Relaxed structures from a DFT study of gaseous C4F10; name: decafluorobutane

They can include metastable forms and fragments. An ion may have rearranged or come apart. Learned potentials proposed many of the starting structures.

The neutral form of the molecule with SMILES FC(F)(F)C(F)(F)C(F)(F)C(F)(F)F (4 C and 10 F atoms, singlet), relaxed in ωB97X-D3(BJ):
14
pbc="F F F"
F -2.786 1.13 -0.458
C -1.986 0.235 0.127
F -2.125 0.338 1.449
F -2.353 -0.99 -0.259
C -0.51 0.522 -0.3
F -0.487 0.67 -1.638
F -0.134 1.682 0.277
C 0.497 -0.606 0.092
F 0.338 -1.637 -0.759
F 0.236 -1.028 1.347
C 1.996 -0.167 0.042
F 2.282 0.658 1.049
F 2.264 0.444 -1.116
F 2.767 -1.252 0.146

The cation of the molecule with SMILES FC(F)(F)C(F)(F)C(F)(F)C(F)(F)F (4 C and 10 F atoms, charge +1, doublet), relaxed in ωB97X-D3(BJ):
14
pbc="F F F"
F -2.92 1.125 -0.355
C -2.045 0.284 0.165
F -2.013 0.386 1.478
F -2.297 -0.956 -0.215
C -0.633 0.73 -0.417
F -0.525 0.697 -1.697
F -0.109 1.764 0.136
C 0.614 -0.846 0.122
F 0.365 -1.686 -0.817
F 0.2 -1.207 1.283
C 2.061 -0.185 0.085
F 2.175 0.643 1.103
F 2.217 0.442 -1.066
F 2.91 -1.191 0.194

The anion of the molecule with SMILES FC(F)(F)C(F)(F)C(F)(F)C(F)(F)F (4 C and 10 F atoms, charge -1, doublet), relaxed in ωB97X-D3(BJ):
14
pbc="F F F"
F -2.914 0.761 -0.46
C -1.94 0.07 0.192
F -2.016 0.421 1.471
F -2.225 -1.228 0.06
C -0.551 0.422 -0.437
F -0.781 0.423 -1.81
F -0.286 1.711 -0.092
C 0.577 -0.477 -0.083
F 0.495 -1.681 -0.704
F 0.268 -1.089 1.82
C 1.972 0.035 0.008
F 2.128 1.008 0.922
F 2.437 0.58 -1.18
F 2.835 -0.957 0.293

The neutral form of the molecule with SMILES F[C](C(F)(F)F)C(F)(F)C(F)(F)F (4 C and 9 F atoms, doublet), relaxed in ωB97X-D3(BJ):
13
pbc="F F F"
F 1.367 -0.168 -1.546
C 0.886 -0.326 -0.325
C 1.614 0.47 0.731
F 2.919 0.158 0.723
F 1.518 1.793 0.49
F 1.119 0.229 1.947
C -0.526 -0.86 -0.243
F -0.722 -1.714 -1.272
F -0.708 -1.522 0.921
C -1.63 0.239 -0.336
F -1.501 1.095 0.685
F -2.842 -0.309 -0.293
F -1.493 0.914 -1.483

The cation of the molecule with SMILES F[C](C(F)(F)F)C(F)(F)C(F)(F)F (4 C and 9 F atoms, charge +1, singlet), relaxed in ωB97X-D3(BJ):
13
pbc="F F F"
F 1 -0.422 1.779
C 0.428 -0.425 0.591
C 1.483 -0.622 -0.543
F 2.013 -1.824 -0.439
F 0.833 -0.511 -1.717
F 2.416 0.312 -0.458
C -0.464 0.871 0.432
F -0.837 1.33 1.618
F 0.08 1.827 -0.308
C -1.788 0.414 -0.292
F -0.488 -1.443 0.511
F -1.858 0.327 -1.527
F -2.817 0.165 0.353

The anion of the molecule with SMILES F[C](C(F)(F)F)C(F)(F)C(F)(F)F (4 C and 9 F atoms, charge -1, singlet), relaxed in ωB97X-D3(BJ):
13
pbc="F F F"
F -0.714 1.626 0.226
C -0.721 0.295 -0.273
C -1.931 -0.38 0.215
F -1.967 -1.69 -0.136
F -2.14 -0.375 1.591
F -3.084 0.189 -0.263
C 0.566 -0.35 -0.038
F 0.707 -1.508 -0.766
F 0.875 -0.785 1.291
C 1.796 0.546 -0.38
F 2.925 -0.202 -0.385
F 1.988 1.528 0.514
F 1.698 1.106 -1.595
